Relaxed structures: R3c BaB2O4(11-20) on Fm-3m PbS(111)

1 cell of BaB2O4(11-20) on 6 of PbS(111), with [1-10-1] along [01-1]; the film is strained by +1.3% and +0.6% in the plane and −0.6% along its normal. The learned potential PET-MAD placed the film on the substrate, for up to three pairs of terminations. DFT then relaxed up to 6 Å on each side of the interface, with the rest of the substrate held and the rest of the film rigid, and the same atoms of each slab alone.

The interface (36 B, 18 Ba, 72 O, 42 Pb and 42 S atoms), relaxed in r2SCAN+rVV10:
210
Lattice="4.2033 7.2804 0 -8.4066 7.2804 0 0 0 56" pbc="T T F"
Pb -6.301 6.238 6.841
Pb -2.098 6.238 6.841
Pb 2.106 6.238 6.841
S -4.202 5.035 8.152
S 0.001 5.035 8.152
S -4.202 12.315 8.152
S -6.309 8.366 8.36
S -2.106 8.366 8.36
S 2.097 8.366 8.36
Pb -0.003 0.047 9.993
Pb -2.097 3.638 9.998
Pb -4.207 7.328 9.993
Pb -0.003 7.328 9.993
Pb -6.3 10.918 9.998
Pb -2.097 10.918 9.998
S 0.001 2.513 11.666
S -4.202 9.794 11.666
S 0.001 9.794 11.666
S -6.306 5.988 11.762
S -2.103 5.988 11.762
S 2.101 5.988 11.762
Pb -4.203 4.854 13.445
Pb 0 4.854 13.445
Pb -6.305 8.494 13.445
Pb -2.102 8.494 13.445
Pb 2.102 8.494 13.445
Pb -4.203 12.134 13.445
S 0 0 15.161
S -2.102 3.64 15.161
S 2.102 3.64 15.161
S -4.203 7.28 15.161
S 0 7.28 15.161
S -2.102 10.921 15.161
Pb 0 2.427 16.877
Pb -6.305 6.067 16.877
Pb -2.102 6.067 16.877
Pb 2.102 6.067 16.877
Pb -4.203 9.707 16.877
Pb 0 9.707 16.877
S -4.203 4.854 18.593
S 0 4.854 18.593
S -6.305 8.494 18.593
S -2.102 8.494 18.593
S 2.102 8.494 18.593
S -4.203 12.134 18.593
Pb 0 0 20.309
Pb -2.102 3.64 20.309
Pb 2.102 3.64 20.309
Pb -4.203 7.28 20.309
Pb 0 7.28 20.309
Pb -2.102 10.921 20.309
S 0 2.427 22.025
S -6.305 6.067 22.025
S -2.102 6.067 22.025
S 2.102 6.067 22.025
S -4.203 9.707 22.025
S 0 9.707 22.025
Pb -4.203 4.854 23.741
Pb 0 4.854 23.741
Pb -6.305 8.494 23.741
Pb -2.102 8.494 23.741
Pb 2.102 8.494 23.741
Pb -4.203 12.134 23.741
S -4.192 7.304 25.401
S -0.009 7.307 25.434
S -2.121 3.615 25.49
S -8.373 7.266 25.464
S -6.318 10.89 25.454
S -2.082 10.969 25.498
Pb 2.119 6.071 27.138
Pb -0.003 2.319 27.171
Pb -6.276 6.033 27.157
Pb -2.147 6.053 27.163
Pb -4.211 9.647 27.185
Pb 0.016 9.568 27.223
S -4.153 12.233 28.736
S -0.049 4.939 28.832
S 2.071 8.336 28.945
S -4.095 4.891 28.99
S -2.156 8.386 29.007
S -6.301 8.603 29.002
Pb -1.978 3.436 30.208
Pb 2.103 3.71 30.205
Pb -2.162 10.778 30.264
Ba -4.365 7.391 31.316
O -4.244 10.048 31.501
O 0.484 2.568 31.657
Ba -0.197 7.07 31.674
Ba 4.048 7.343 32.128
O -1.3 9.279 32.145
O 1.791 8.681 32.506
O -2.534 3.79 32.733
B -4.514 10.483 32.724
B 0.405 3.13 32.852
O -2.692 6.176 32.875
O -1.388 11.531 32.867
O 0.425 4.512 33.064
B -1.453 10.151 33.12
O -4.624 11.842 33.057
B -2.633 2.481 33.235
B -2.789 4.978 33.432
O -6.203 6.501 33.393
O -4.728 9.553 33.737
B -1.85 12.513 33.746
O 0.291 2.285 33.97
B 0.083 5.096 34.311
O -0.054 6.397 34.441
O -1.751 9.771 34.426
B -4.988 12.301 34.352
O 3.398 6.31 34.641
O 1.264 9.725 34.594
O -3.098 4.822 34.801
B -5.108 9.917 35.028
O -2.154 12.04 35.053
B -0.039 2.765 35.243
O -5.308 11.291 35.27
B -3.054 3.567 35.44
O -0.133 4.172 35.35
B -2.104 10.682 35.435
Ba -2.791 7.499 35.697
O -5.202 9.034 35.999
Ba -6.964 7.164 36.232
Ba 1.519 7.64 36.224
O -0.258 1.978 36.275
O -2.395 10.222 36.633
O -3.093 3.384 36.743
O -0.994 7.02 37.537
O -4.498 6.58 37.642
Ba -0.668 4.152 37.995
Ba -4.899 10.86 38.047
O 1.813 5.751 38.15
Ba -0.734 11.198 38.493
O -3.148 12.747 38.468
B -1.081 7.285 38.826
B -4.4 7.044 38.873
O -7.364 7.775 38.911
O 2.01 7.965 38.963
B 1.907 6.573 39.175
O -4.287 8.403 39.19
O 1.21 2.836 39.352
B -7.409 6.44 39.352
O -1.042 8.582 39.354
O -2.205 2.934 39.784
O -1.178 6.242 39.77
B -7.307 8.871 39.772
O -4.427 6.162 39.982
B 2.012 8.919 39.991
O 1.881 6.161 40.519
B -4.291 8.916 40.511
B -1.005 8.867 40.734
O -4.3 10.213 40.715
O -3.285 13.527 40.736
B -1.105 6.435 41.155
O -7.341 8.584 41.151
O -0.892 10.113 41.152
B -4.407 6.566 41.328
O 2.018 8.403 41.311
O -4.295 7.957 41.535
B 1.908 7.044 41.628
O -1.061 7.771 41.593
B -7.383 7.289 41.681
Ba 1.359 3.922 42.012
O -1.051 5.462 42.039
O -4.518 5.743 42.35
Ba -2.813 3.58 42.459
Ba -2.772 11.435 42.505
O 1.809 6.581 42.859
O -7.296 7.024 42.97
O -5.197 10.66 43.764
O -0.294 2.94 43.869
Ba -4.814 7.726 44.209
O -2.39 9.206 44.159
Ba -0.63 7.152 44.276
O 1.106 9.085 44.637
Ba 3.486 7.479 44.731
B -0.12 3.362 45.113
B -5.195 10.858 45.074
O -2.285 11.381 45.092
O -3.243 4.12 45.153
B -2.171 9.98 45.201
B -3.106 2.77 45.54
O -0.116 4.713 45.517
O -2.944 6.445 45.636
O -5.269 12.114 45.696
B -3.019 5.183 46.037
O -6.394 6.309 45.961
O -5.092 9.763 45.952
B -2.061 12.28 46.133
O 0.048 2.426 46.151
O -1.792 9.513 46.454
O -2.926 2.545 46.897
B 0.082 5.131 46.871
B -5.042 12.284 47.087
O 0.03 6.431 47.17
O -2.857 4.873 47.395
B -4.886 9.846 47.35
O -1.734 11.731 47.386
B 0.163 2.762 47.532
O 3.445 6.246 47.564
B -1.605 10.339 47.623
O 0.302 4.123 47.803
B -2.775 3.561 47.911
O -4.841 11.144 47.859
O -4.737 8.723 48.042
Ba -2.374 7.461 48.095
O 0.135 1.774 48.412
Ba -6.729 7.06 48.371
Ba 1.793 7.985 48.656
O -1.381 9.739 48.753
O -2.524 3.207 49.125

The strained slab of R3c BaB2O4(11-20) alone (36 B, 18 Ba and 72 O atoms), relaxed in r2SCAN+rVV10:
126
Lattice="4.2033 7.2804 0 -8.4066 7.2804 0 0 0 32" pbc="T T F"
O -4.625 10.501 7.112
O 0.76 2.438 7.493
Ba -4.493 7.993 7.577
O -1.961 9.052 7.84
Ba -0.412 7.065 7.869
Ba 3.943 7.452 8.165
O 1.587 8.717 8.212
B -4.857 10.846 8.333
O -2.71 3.858 8.394
O -1.796 11.403 8.446
B 0.524 3.046 8.618
O -2.837 6.242 8.685
B -1.919 10.041 8.723
B -2.763 2.562 8.908
O 0.397 4.441 8.852
O -4.942 12.153 8.862
O -6.245 6.434 9.094
B -2.913 4.999 9.166
O -4.985 9.823 9.347
B -1.992 12.41 9.386
O 0.327 2.223 9.787
B 0.075 4.994 10.103
O -2.007 9.702 10.103
B -5.1 12.452 10.221
O -0.053 6.307 10.273
O 1.234 9.76 10.304
O -3.138 4.831 10.557
O 3.386 6.434 10.628
B -5.172 10.039 10.703
O -2.181 11.989 10.739
B -0.037 2.696 11.042
O -0.148 4.098 11.148
B -2.179 10.637 11.139
O -5.323 11.385 11.099
B -3.063 3.576 11.181
Ba -2.793 7.475 11.516
O -5.155 9.065 11.599
Ba -6.907 7.146 11.978
Ba 1.509 7.725 12.045
O -0.25 1.923 12.087
O -2.36 10.215 12.382
O -3.058 3.378 12.493
O -0.959 7.013 13.287
O -4.463 6.574 13.392
Ba -0.633 4.146 13.745
Ba -4.864 10.854 13.797
O 1.848 5.745 13.899
Ba -0.699 11.192 14.242
O -3.113 12.741 14.217
B -4.365 7.037 14.623
B -1.046 7.279 14.576
O -7.33 7.769 14.66
O 2.045 7.958 14.712
B 1.942 6.566 14.924
O -4.252 8.396 14.94
O 1.244 2.83 15.101
B -7.374 6.433 15.101
O -1.008 8.575 15.103
O -2.171 2.928 15.534
O -1.144 6.235 15.52
B -7.272 8.865 15.521
O -4.393 6.155 15.732
B 2.046 8.912 15.741
O 1.916 6.154 16.269
B -4.256 8.909 16.261
B -0.971 8.861 16.483
O -4.265 10.206 16.465
O -3.25 13.52 16.486
B -1.07 6.428 16.905
O -7.307 8.577 16.901
O -0.858 10.106 16.901
B -4.372 6.559 17.078
O 2.053 8.396 17.061
O -1.027 7.764 17.343
O -4.261 7.951 17.284
B 1.943 7.037 17.377
B -7.349 7.282 17.431
Ba 1.394 3.916 17.762
O -1.017 5.455 17.789
O -4.483 5.737 18.1
Ba -2.778 3.573 18.209
Ba -2.738 11.429 18.255
O 1.843 6.575 18.609
O -7.261 7.018 18.719
O -5.162 10.653 19.513
O -0.26 2.934 19.619
O -2.355 9.199 19.909
Ba -0.596 7.145 20.026
Ba -4.78 7.719 19.959
O 1.141 9.079 20.387
Ba 3.521 7.473 20.481
B -5.161 10.851 20.824
O -2.25 11.374 20.842
B -0.085 3.355 20.863
O -3.208 4.113 20.903
B -2.137 9.973 20.951
B -3.071 2.763 21.29
O -0.081 4.707 21.267
O -2.909 6.438 21.386
O -5.234 12.108 21.446
O -6.36 6.303 21.711
O -5.057 9.756 21.701
B -2.985 5.176 21.787
O 0.083 2.419 21.901
B -2.026 12.274 21.883
O -1.758 9.506 22.204
O -2.891 2.538 22.647
B 0.116 5.125 22.621
B -5.008 12.278 22.837
O 0.065 6.424 22.92
O -2.823 4.866 23.145
B -4.852 9.839 23.1
O -1.699 11.724 23.135
B 0.198 2.755 23.282
O 3.479 6.239 23.314
B -1.57 10.332 23.373
O 0.337 4.117 23.553
O -4.807 11.137 23.609
B -2.741 3.554 23.661
Ba -2.339 7.454 23.845
O -4.703 8.716 23.792
Ba -6.694 7.053 24.12
O 0.17 1.767 24.162
Ba 1.828 7.978 24.406
O -1.346 9.733 24.503
O -2.49 3.2 24.875
